Relaxed structures from a DFT study of Al on Cu's site at the 1/2⟨110⟩ edge dislocation in Cu (Fm-3m)

They can include metastable forms and reference structures, such as a clean host or a free molecule. Learned potentials proposed many of the starting structures, and made any amorphous part.

The defect in the dipole's cell (AlCu743), relaxed in PBEsol with the first 506 atoms held:
744
Lattice="39.2928 0 0 0.0652 24.6673 2.1821 0 0 8.7284" pbc="T T T"
Cu 5.089 1.185 0.643
Cu 7.713 1.241 0.63
Cu 12.999 1.242 0.629
Cu 15.63 1.194 0.639
Cu 10.354 1.254 0.627
Cu 18.799 7.198 0.646
Cu 23.487 0.863 0.704
Cu 20.872 0.974 0.684
Cu 2.47 1.083 0.664
Cu 18.251 1.096 0.66
Cu 4.413 7.314 0.707
Cu 16.393 7.328 0.745
Cu 6.801 7.376 0.841
Cu 14.007 7.36 0.882
Cu 9.194 7.347 0.952
Cu 11.606 7.337 0.968
Cu 11.69 3.262 1.247
Cu 1.09 3.043 1.344
Cu 19.637 3.057 1.338
Cu 3.714 3.163 1.313
Cu 6.355 3.248 1.277
Cu 14.358 3.248 1.267
Cu 17.007 3.177 1.303
Cu 9.016 3.266 1.251
Cu 25.071 9.005 1.345
Cu 27.552 8.967 1.328
Cu 30.038 8.955 1.322
Cu 32.524 8.962 1.328
Cu 35.009 8.998 1.342
Cu 22.25 2.94 1.364
Cu 24.846 2.852 1.379
Cu 22.6 9.085 1.366
Cu 37.483 9.075 1.36
Cu 0.648 9.191 1.385
Cu 20.147 9.207 1.397
Cu 3.089 9.328 1.43
Cu 17.708 9.346 1.448
Cu 22.742 15.31 1.433
Cu 5.526 9.432 1.498
Cu 15.269 9.433 1.52
Cu 20.303 15.45 1.482
Cu 2.964 15.559 1.514
Cu 5.437 15.64 1.531
Cu 15.375 15.643 1.532
Cu 17.848 15.568 1.511
Cu 7.921 15.679 1.546
Cu 12.893 15.679 1.548
Cu 10.399 9.442 1.607
Cu 12.832 9.444 1.587
Cu 7.966 9.455 1.571
Cu 10.407 15.689 1.554
Cu 10.356 5.27 1.825
Cu 13.034 5.269 1.841
Cu 4.961 5.233 1.935
Cu 15.742 5.24 1.909
Cu 7.671 5.276 1.856
Cu 21.044 5.02 2.031
Cu 38.989 5.01 2.039
Cu 2.3 5.124 2.001
Cu 18.425 5.138 1.986
Cu 28.745 4.833 2.072
Cu 31.298 4.831 2.073
Cu 23.625 4.925 2.056
Cu 26.189 4.862 2.068
Cu 33.853 4.858 2.071
Cu 36.414 4.918 2.061
Cu 23.883 11.112 2.106
Cu 26.346 11.054 2.075
Cu 21.429 11.22 2.137
Cu 1.818 11.341 2.164
Cu 18.982 11.357 2.171
Cu 4.266 11.46 2.203
Cu 6.72 11.522 2.248
Cu 16.533 11.468 2.212
Cu 21.652 17.459 2.234
Cu 22.181 23.559 2.213
Cu 19.561 23.681 2.189
Cu 3.9 23.779 2.171
Cu 16.947 23.789 2.17
Cu 6.506 23.856 2.16
Cu 9.114 23.892 2.158
Cu 11.727 23.894 2.159
Cu 14.338 23.862 2.16
Cu 9.175 11.532 2.286
Cu 11.625 11.528 2.291
Cu 14.078 11.518 2.26
Cu 19.193 17.585 2.266
Cu 4.123 17.67 2.273
Cu 6.636 17.729 2.274
Cu 14.188 17.732 2.275
Cu 16.699 17.677 2.273
Cu 9.154 17.755 2.276
Cu 11.671 17.755 2.277
Cu 3.779 1.138 2.835
Cu 6.399 1.22 2.817
Cu 14.316 1.224 2.814
Cu 16.941 1.15 2.831
Cu 9.031 1.251 2.81
Cu 11.678 1.251 2.809
Cu 24.998 6.94 2.784
Cu 27.512 6.899 2.781
Cu 30.03 6.886 2.78
Cu 32.547 6.896 2.782
Cu 35.064 6.934 2.784
Cu 22.495 7.017 2.787
Cu 37.572 7.008 2.784
Cu 0.765 7.115 2.794
Cu 20.02 7.13 2.805
Cu 3.209 7.248 2.841
Cu 22.18 0.915 2.877
Cu 19.562 1.036 2.854
Cu 17.591 7.269 2.869
Cu 22.69 13.235 2.871
Cu 20.244 13.369 2.907
Cu 3.01 13.484 2.937
Cu 17.794 13.494 2.938
Cu 5.608 7.36 2.953
Cu 15.2 7.36 2.996
Cu 5.47 13.57 2.965
Cu 7.936 13.607 2.993
Cu 10.403 13.612 3.007
Cu 12.869 13.604 2.997
Cu 15.334 13.572 2.97
Cu 20.692 19.578 3.042
Cu 18.099 19.684 3.009
Cu 5.306 19.753 2.991
Cu 7.864 19.8 2.985
Cu 10.417 19.815 2.985
Cu 12.971 19.803 2.987
Cu 15.529 19.76 2.993
Cu 12.81 7.347 3.118
Cu 7.995 7.365 3.088
Cu 10.399 7.336 3.155
Cu 7.683 3.263 3.444
Cu 10.353 3.264 3.428
Cu 13.026 3.259 3.437
Cu 20.946 2.996 3.534
Cu 39.077 2.984 3.539
Cu 2.4 3.104 3.512
Cu 18.324 3.12 3.504
Cu 5.032 3.214 3.477
Cu 15.685 3.222 3.467
Cu 23.833 9.04 3.537
Cu 26.311 8.982 3.518
Cu 28.795 8.958 3.506
Cu 31.281 8.956 3.506
Cu 33.767 8.975 3.517
Cu 36.248 9.031 3.533
Cu 26.14 2.821 3.565
Cu 23.549 2.892 3.555
Cu 21.371 9.142 3.562
Cu 38.715 9.129 3.553
Cu 1.87 9.259 3.587
Cu 18.926 9.278 3.602
Cu 4.307 9.389 3.643
Cu 21.523 15.38 3.643
Cu 14.05 9.445 3.74
Cu 16.489 9.4 3.664
Cu 6.747 9.452 3.719
Cu 19.077 15.513 3.68
Cu 4.199 15.605 3.705
Cu 16.613 15.611 3.704
Cu 6.678 15.664 3.721
Cu 9.164 15.687 3.733
Cu 11.65 15.686 3.735
Cu 14.135 15.665 3.723
Cu 22.108 21.536 3.732
Cu 19.487 21.659 3.703
Cu 3.956 21.751 3.683
Cu 6.545 21.821 3.673
Cu 14.296 21.827 3.674
Cu 16.885 21.76 3.683
Cu 9.128 21.856 3.671
Cu 11.711 21.858 3.672
Cu 9.183 9.448 3.778
Cu 11.615 9.441 3.786
Cu 9.018 5.274 4.016
Cu 11.693 5.269 4.009
Cu 17.093 5.196 4.133
Cu 6.315 5.265 4.074
Cu 14.385 5.262 4.051
Cu 24.909 4.889 4.246
Cu 35.132 4.884 4.25
Cu 22.338 4.968 4.228
Cu 37.699 4.961 4.234
Cu 0.993 5.065 4.204
Cu 19.741 5.077 4.194
Cu 3.622 5.183 4.154
Cu 27.468 4.844 4.253
Cu 30.021 4.828 4.255
Cu 32.575 4.841 4.255
Cu 25.114 11.077 4.273
Cu 22.654 11.16 4.304
Cu 0.595 11.273 4.329
Cu 20.205 11.288 4.336
Cu 5.203 23.822 4.347
Cu 15.642 23.831 4.346
Cu 7.809 23.879 4.34
Cu 10.42 23.897 4.341
Cu 13.033 23.882 4.341
Cu 3.041 11.406 4.365
Cu 17.758 11.419 4.373
Cu 5.492 11.499 4.407
Cu 15.305 11.501 4.418
Cu 22.862 17.388 4.38
Cu 20.428 17.526 4.438
Cu 23.492 23.503 4.407
Cu 20.87 23.62 4.383
Cu 2.595 23.727 4.363
Cu 18.253 23.739 4.361
Cu 7.948 11.531 4.452
Cu 10.4 11.53 4.475
Cu 12.851 11.526 4.461
Cu 17.949 17.636 4.453
Cu 5.379 17.704 4.455
Cu 7.895 17.745 4.457
Cu 12.93 17.747 4.459
Cu 15.445 17.709 4.456
Cu 10.413 17.758 4.459
Cu 20.872 0.974 5.048
Cu 2.47 1.083 5.029
Cu 18.251 1.096 5.024
Cu 5.089 1.185 5.007
Cu 7.713 1.241 4.994
Cu 12.999 1.242 4.993
Cu 15.63 1.194 5.003
Cu 10.354 1.254 4.991
Cu 26.254 6.915 4.964
Cu 28.771 6.889 4.962
Cu 31.288 6.888 4.963
Cu 33.806 6.911 4.966
Cu 23.744 6.974 4.967
Cu 36.32 6.966 4.966
Cu 21.253 7.069 4.975
Cu 38.819 7.058 4.969
Cu 1.993 7.179 4.992
Cu 18.799 7.198 5.011
Cu 23.916 13.183 5.031
Cu 23.487 0.863 5.068
Cu 4.413 7.314 5.071
Cu 16.393 7.328 5.109
Cu 21.467 13.3 5.072
Cu 1.784 13.423 5.105
Cu 19.02 13.436 5.105
Cu 4.239 13.533 5.133
Cu 16.565 13.54 5.136
Cu 6.801 7.376 5.206
Cu 14.007 7.36 5.246
Cu 6.703 13.594 5.162
Cu 9.17 13.612 5.185
Cu 11.636 13.61 5.187
Cu 14.101 13.593 5.167
Cu 22.005 19.517 5.248
Cu 19.391 19.634 5.205
Cu 4.023 19.717 5.18
Cu 16.812 19.727 5.182
Cu 6.586 19.781 5.169
Cu 9.141 19.811 5.166
Cu 11.694 19.812 5.167
Cu 14.249 19.785 5.171
Cu 9.194 7.347 5.316
Cu 11.606 7.337 5.332
Cu 6.355 3.248 5.641
Cu 14.358 3.248 5.632
Cu 9.016 3.266 5.615
Cu 11.69 3.262 5.612
Cu 22.25 2.94 5.728
Cu 24.846 2.852 5.743
Cu 1.09 3.043 5.708
Cu 19.637 3.057 5.702
Cu 3.714 3.163 5.677
Cu 17.007 3.177 5.668
Cu 25.071 9.005 5.709
Cu 27.552 8.967 5.693
Cu 30.038 8.955 5.686
Cu 32.524 8.962 5.692
Cu 35.009 8.998 5.707
Cu 22.6 9.085 5.73
Cu 37.483 9.075 5.724
Cu 0.648 9.191 5.75
Cu 20.147 9.207 5.761
Cu 3.089 9.328 5.794
Cu 17.708 9.346 5.812
Cu 22.742 15.31 5.798
Cu 20.303 15.45 5.846
Cu 5.526 9.432 5.862
Cu 15.269 9.433 5.884
Cu 7.966 9.455 5.936
Cu 2.964 15.559 5.878
Cu 5.437 15.64 5.896
Cu 15.375 15.643 5.896
Cu 17.848 15.568 5.875
Cu 7.921 15.679 5.91
Cu 10.407 15.689 5.918
Cu 12.893 15.679 5.912
Cu 20.795 21.598 5.898
Cu 18.184 21.713 5.874
Cu 5.251 21.791 5.859
Cu 7.837 21.843 5.854
Cu 13.003 21.847 5.855
Cu 15.589 21.798 5.86
Cu 10.42 21.861 5.854
Cu 10.399 9.442 5.971
Cu 12.832 9.444 5.951
Cu 7.671 5.276 6.22
Cu 10.356 5.27 6.189
Cu 13.034 5.268 6.205
Cu 18.425 5.138 6.35
Cu 4.961 5.233 6.299
Cu 15.742 5.24 6.273
Cu 28.745 4.833 6.436
Cu 31.298 4.831 6.437
Cu 23.625 4.925 6.421
Cu 26.189 4.862 6.432
Cu 33.853 4.858 6.435
Cu 36.414 4.918 6.425
Cu 21.044 5.02 6.395
Cu 38.989 5.01 6.403
Cu 2.3 5.124 6.365
Cu 26.346 11.054 6.439
Cu 23.883 11.112 6.471
Cu 21.429 11.22 6.501
Cu 1.818 11.341 6.528
Cu 18.982 11.357 6.535
Cu 3.9 23.779 6.536
Cu 16.947 23.789 6.534
Cu 6.506 23.856 6.524
Cu 9.114 23.892 6.523
Cu 11.727 23.894 6.523
Cu 14.338 23.862 6.525
Cu 4.266 11.46 6.567
Cu 6.72 11.522 6.612
Cu 9.175 11.532 6.65
Cu 14.078 11.518 6.624
Cu 16.533 11.468 6.577
Cu 21.652 17.459 6.599
Cu 19.193 17.585 6.631
Cu 4.123 17.67 6.637
Cu 6.636 17.729 6.638
Cu 14.188 17.732 6.639
Cu 16.699 17.677 6.637
Cu 9.154 17.755 6.641
Cu 11.671 17.755 6.642
Cu 22.181 23.559 6.577
Cu 19.561 23.681 6.553
Cu 11.625 11.528 6.655
Cu 24.998 6.94 7.148
Cu 27.512 6.899 7.145
Cu 30.03 6.886 7.144
Cu 32.547 6.896 7.146
Cu 35.064 6.934 7.148
Cu 37.572 7.008 7.148
Cu 22.18 0.915 7.241
Cu 19.562 1.036 7.218
Cu 3.779 1.138 7.199
Cu 6.399 1.22 7.181
Cu 14.316 1.224 7.178
Cu 16.941 1.15 7.195
Cu 9.031 1.251 7.173
Cu 11.678 1.251 7.173
Cu 22.495 7.017 7.151
Cu 0.765 7.115 7.157
Cu 20.02 7.13 7.168
Cu 3.209 7.248 7.204
Cu 17.591 7.269 7.233
Cu 22.69 13.235 7.235
Cu 5.608 7.36 7.316
Cu 20.244 13.369 7.271
Cu 3.01 13.484 7.302
Cu 17.794 13.494 7.303
Cu 5.47 13.57 7.33
Cu 15.334 13.572 7.334
Cu 7.864 19.8 7.349
Cu 10.417 19.815 7.349
Cu 15.2 7.36 7.36
Cu 7.936 13.607 7.357
Cu 10.403 13.612 7.371
Cu 12.869 13.604 7.362
Cu 20.692 19.578 7.406
Cu 18.099 19.684 7.374
Cu 5.306 19.753 7.355
Cu 12.971 19.803 7.351
Cu 15.529 19.76 7.357
Cu 10.399 7.336 7.519
Cu 12.809 7.347 7.482
Cu 7.995 7.365 7.452
Cu 5.032 3.214 7.841
Cu 15.685 3.222 7.83
Cu 7.683 3.263 7.808
Cu 10.353 3.264 7.792
Cu 13.026 3.259 7.801
Cu 26.14 2.821 7.929
Cu 23.549 2.892 7.919
Cu 20.946 2.996 7.898
Cu 39.077 2.984 7.902
Cu 2.4 3.104 7.875
Cu 18.324 3.12 7.868
Cu 23.833 9.04 7.901
Cu 26.311 8.982 7.882
Cu 28.795 8.958 7.869
Cu 31.281 8.956 7.869
Cu 33.767 8.975 7.881
Cu 36.248 9.031 7.896
Cu 21.371 9.142 7.926
Cu 38.715 9.129 7.917
Cu 1.87 9.259 7.951
Cu 18.926 9.278 7.965
Cu 4.307 9.389 8.007
Cu 16.489 9.4 8.028
Cu 21.523 15.379 8.007
Cu 19.077 15.513 8.045
Cu 3.956 21.751 8.048
Cu 6.545 21.821 8.037
Cu 14.296 21.827 8.038
Cu 16.885 21.76 8.048
Cu 9.128 21.856 8.036
Cu 11.711 21.858 8.036
Cu 9.183 9.448 8.142
Cu 14.05 9.445 8.104
Cu 6.747 9.452 8.083
Cu 4.199 15.605 8.07
Cu 16.613 15.611 8.069
Cu 6.678 15.664 8.086
Cu 9.164 15.687 8.098
Cu 11.65 15.686 8.099
Cu 14.135 15.665 8.088
Cu 22.108 21.536 8.097
Cu 19.487 21.659 8.067
Cu 11.615 9.441 8.15
Cu 6.315 5.265 8.438
Cu 9.018 5.274 8.38
Cu 11.693 5.269 8.373
Cu 14.385 5.262 8.414
Cu 3.622 5.183 8.518
Cu 17.093 5.196 8.497
Cu 27.468 4.844 8.616
Cu 30.021 4.828 8.618
Cu 32.575 4.841 8.619
Cu 24.909 4.889 8.609
Cu 35.132 4.884 8.613
Cu 22.338 4.968 8.592
Cu 37.699 4.961 8.597
Cu 0.993 5.065 8.568
Cu 19.741 5.077 8.558
Cu 25.114 11.077 8.637
Cu 22.654 11.16 8.668
Cu 0.595 11.273 8.693
Cu 20.205 11.288 8.699
Cu 3.041 11.406 8.729
Cu 17.758 11.419 8.737
Cu 22.862 17.388 8.744
Cu 20.87 23.62 8.748
Cu 2.595 23.727 8.727
Cu 18.253 23.739 8.725
Cu 5.203 23.822 8.711
Cu 15.642 23.831 8.711
Cu 7.809 23.879 8.705
Cu 10.42 23.897 8.706
Cu 13.033 23.882 8.706
Cu 5.492 11.499 8.771
Cu 7.948 11.531 8.816
Cu 10.4 11.53 8.839
Cu 12.851 11.526 8.825
Cu 15.305 11.501 8.782
Cu 20.428 17.526 8.803
Cu 17.949 17.636 8.818
Cu 5.379 17.704 8.82
Cu 7.895 17.745 8.822
Cu 12.93 17.747 8.823
Cu 15.445 17.709 8.821
Cu 10.413 17.758 8.824
Cu 23.492 23.503 8.771
Cu 26.254 6.915 9.328
Cu 28.771 6.889 9.326
Cu 31.288 6.888 9.327
Cu 33.806 6.911 9.329
Cu 23.744 6.974 9.331
Cu 36.32 6.966 9.33
Cu 21.253 7.069 9.338
Cu 38.819 7.058 9.332
Cu 1.993 7.179 9.356
Cu 23.916 13.183 9.396
Cu 21.467 13.3 9.436
Cu 1.784 13.423 9.47
Cu 19.02 13.436 9.47
Cu 4.239 13.533 9.498
Cu 16.565 13.54 9.501
Cu 6.703 13.594 9.527
Cu 9.17 13.612 9.549
Cu 14.101 13.593 9.532
Cu 4.023 19.717 9.545
Cu 16.812 19.727 9.546
Cu 6.586 19.781 9.534
Cu 9.141 19.811 9.531
Cu 11.694 19.812 9.532
Cu 14.249 19.785 9.536
Cu 11.636 13.61 9.552
Cu 22.005 19.517 9.613
Cu 19.391 19.634 9.57
Cu 18.184 21.713 10.239
Cu 5.251 21.791 10.224
Cu 7.837 21.843 10.218
Cu 13.003 21.847 10.22
Cu 15.589 21.798 10.224
Cu 10.42 21.861 10.219
Cu 20.795 21.598 10.263
Cu 26.094 0.789 0.715
Cu 28.704 0.755 0.717
Cu 31.32 0.752 0.715
Cu 33.928 0.785 0.714
Cu 36.535 0.858 0.706
Cu 39.146 0.964 0.687
Cu 27.432 2.801 1.385
Cu 30.017 2.784 1.385
Cu 32.599 2.798 1.386
Cu 35.184 2.847 1.381
Cu 37.777 2.932 1.367
Cu 25.18 15.216 1.363
Cu 34.925 15.199 1.373
Cu 37.362 15.302 1.441
Cu 0.509 15.44 1.487
Cu 28.844 17.303 1.915
Cu 31.257 17.295 1.918
Cu 33.66 17.25 2.03
Cu 26.447 17.281 2.007
Cu 28.812 11.034 2.054
Cu 31.277 11.03 2.054
Cu 33.744 11.044 2.076
Cu 36.209 11.101 2.104
Cu 38.664 11.207 2.132
Cu 24.061 17.325 2.144
Cu 36.047 17.314 2.164
Cu 38.459 17.452 2.245
Cu 27.428 23.408 2.247
Cu 30.07 23.398 2.248
Cu 32.719 23.404 2.239
Cu 24.802 23.459 2.235
Cu 35.349 23.458 2.234
Cu 37.966 23.552 2.214
Cu 1.289 23.67 2.192
Cu 1.628 17.575 2.271
Cu 25.142 13.148 2.826
Cu 27.597 13.118 2.782
Cu 30.049 13.114 2.765
Cu 32.5 13.109 2.786
Cu 34.956 13.135 2.83
Cu 30.014 0.747 2.896
Cu 24.79 0.821 2.893
Cu 27.399 0.766 2.899
Cu 32.625 0.761 2.896
Cu 35.23 0.814 2.892
Cu 37.839 0.907 2.88
Cu 1.161 1.024 2.858
Cu 37.408 13.225 2.872
Cu 0.561 13.357 2.907
Cu 0.152 19.568 3.039
Cu 2.739 19.674 3.008
Cu 23.333 19.458 3.098
Cu 36.817 19.451 3.091
Cu 26.035 19.384 3.181
Cu 28.725 19.375 3.228
Cu 31.387 19.371 3.248
Cu 34.125 19.371 3.184
Cu 26.4 15.2 3.507
Cu 28.835 15.2 3.456
Cu 31.267 15.195 3.46
Cu 33.703 15.182 3.52
Cu 28.725 2.787 3.567
Cu 31.308 2.786 3.568
Cu 33.891 2.817 3.566
Cu 36.478 2.885 3.557
Cu 36.143 15.242 3.592
Cu 23.96 15.253 3.583
Cu 38.579 15.372 3.649
Cu 1.734 15.504 3.685
Cu 38.039 21.53 3.731
Cu 1.359 21.649 3.704
Cu 24.743 21.43 3.77
Cu 27.396 21.388 3.801
Cu 30.062 21.386 3.812
Cu 32.747 21.378 3.79
Cu 35.409 21.426 3.766
Cu 27.642 17.292 4.132
Cu 30.05 17.305 4.084
Cu 32.46 17.28 4.143
Cu 27.578 11.041 4.244
Cu 30.044 11.031 4.232
Cu 32.511 11.034 4.245
Cu 34.977 11.067 4.272
Cu 37.438 11.149 4.3
Cu 25.255 17.288 4.259
Cu 34.851 17.271 4.278
Cu 37.245 17.383 4.396
Cu 0.391 17.517 4.445
Cu 26.113 23.427 4.425
Cu 28.748 23.398 4.431
Cu 31.399 23.391 4.422
Cu 34.034 23.419 4.417
Cu 36.657 23.498 4.407
Cu 39.274 23.611 4.385
Cu 2.873 17.626 4.455
Cu 26.37 13.128 4.984
Cu 28.823 13.114 4.95
Cu 31.274 13.11 4.953
Cu 33.728 13.115 4.99
Cu 36.183 13.172 5.034
Cu 31.32 0.75 5.079
Cu 26.095 0.788 5.079
Cu 28.708 0.752 5.079
Cu 33.927 0.783 5.078
Cu 36.533 0.855 5.069
Cu 39.145 0.963 5.051
Cu 38.631 13.29 5.072
Cu 38.138 19.509 5.243
Cu 1.45 19.624 5.203
Cu 24.678 19.412 5.321
Cu 35.48 19.402 5.311
Cu 27.385 19.376 5.393
Cu 30.056 19.374 5.42
Cu 32.754 19.366 5.392
Cu 30.049 15.199 5.632
Cu 27.433 2.8 5.748
Cu 30.017 2.783 5.749
Cu 32.599 2.798 5.749
Cu 35.183 2.846 5.745
Cu 37.776 2.931 5.731
Cu 25.18 15.216 5.727
Cu 27.618 15.198 5.657
Cu 32.483 15.185 5.666
Cu 34.924 15.201 5.738
Cu 37.361 15.304 5.805
Cu 0.508 15.44 5.851
Cu 23.423 21.478 5.933
Cu 36.724 21.471 5.928
Cu 0.054 21.59 5.899
Cu 2.66 21.703 5.875
Cu 26.068 21.4 5.97
Cu 28.731 21.384 5.99
Cu 31.41 21.377 5.978
Cu 34.078 21.391 5.954
Cu 28.844 17.304 6.277
Cu 31.255 17.294 6.276
Cu 28.811 11.033 6.417
Cu 31.277 11.03 6.418
Cu 33.745 11.044 6.44
Cu 26.447 17.281 6.372
Cu 33.653 17.26 6.379
Cu 36.209 11.101 6.468
Cu 38.665 11.207 6.496
Cu 24.062 17.326 6.508
Cu 36.04 17.32 6.527
Cu 38.457 17.451 6.609
Cu 1.627 17.575 6.635
Cu 27.431 23.406 6.611
Cu 30.078 23.39 6.608
Cu 32.718 23.4 6.603
Cu 24.802 23.458 6.6
Cu 35.343 23.451 6.595
Cu 37.964 23.551 6.578
Cu 1.289 23.67 6.556
Cu 27.596 13.118 7.146
Cu 30.047 13.111 7.128
Cu 37.838 0.906 7.243
Cu 1.161 1.023 7.222
Cu 25.142 13.148 7.19
Cu 32.5 13.108 7.15
Cu 34.957 13.135 7.194
Cu 37.409 13.225 7.235
Cu 30.013 0.749 7.261
Cu 24.791 0.821 7.257
Cu 27.4 0.765 7.262
Cu 32.624 0.765 7.261
Cu 35.23 0.816 7.257
Cu 0.561 13.357 7.272
Cu 0.152 19.567 7.402
Cu 2.739 19.674 7.372
Cu 26.034 19.385 7.544
Cu 34.127 19.372 7.517
Cu 23.332 19.459 7.463
Cu 36.817 19.451 7.455
Cu 28.723 19.375 7.593
Cu 31.398 19.368 7.578
Cu 28.833 15.2 7.82
Cu 31.263 15.188 7.823
Cu 28.725 2.788 7.931
Cu 31.308 2.787 7.932
Cu 33.891 2.818 7.931
Cu 36.478 2.885 7.922
Cu 26.399 15.2 7.871
Cu 33.704 15.181 7.88
Cu 23.96 15.253 7.947
Cu 36.144 15.243 7.956
Cu 38.58 15.372 8.013
Cu 1.734 15.504 8.049
Cu 24.743 21.43 8.134
Cu 32.747 21.383 8.149
Cu 35.407 21.424 8.123
Cu 38.037 21.529 8.095
Cu 1.359 21.649 8.068
Cu 27.398 21.387 8.165
Cu 30.069 21.382 8.168
Cu 30.05 17.305 8.446
Cu 27.643 17.293 8.497
Cu 32.457 17.266 8.494
Cu 27.579 11.041 8.608
Cu 30.044 11.03 8.597
Cu 32.511 11.033 8.609
Cu 34.978 11.066 8.636
Cu 25.255 17.288 8.623
Cu 34.846 17.271 8.642
Cu 37.438 11.149 8.664
Cu 39.273 23.61 8.749
Cu 37.242 17.384 8.758
Cu 0.39 17.517 8.809
Cu 2.872 17.626 8.819
Cu 26.114 23.426 8.789
Cu 28.753 23.396 8.793
Cu 31.399 23.394 8.791
Cu 34.033 23.423 8.784
Cu 36.653 23.497 8.77
Cu 26.37 13.128 9.348
Cu 28.823 13.115 9.315
Cu 31.273 13.107 9.317
Cu 33.728 13.113 9.353
Cu 36.184 13.172 9.397
Cu 38.632 13.289 9.436
Cu 38.14 19.509 9.607
Cu 1.449 19.623 9.567
Cu 24.678 19.412 9.685
Cu 35.489 19.401 9.674
Cu 27.382 19.376 9.758
Cu 30.049 19.376 9.78
Al 32.752 19.361 9.757
Cu 27.618 15.198 10.022
Cu 30.05 15.2 9.997
Cu 32.483 15.179 10.028
Cu 2.659 21.703 10.239
Cu 26.067 21.401 10.333
Cu 34.091 21.401 10.329
Cu 23.423 21.478 10.297
Cu 36.726 21.474 10.295
Cu 0.054 21.59 10.262
Cu 28.729 21.387 10.355
Cu 31.396 21.388 10.355
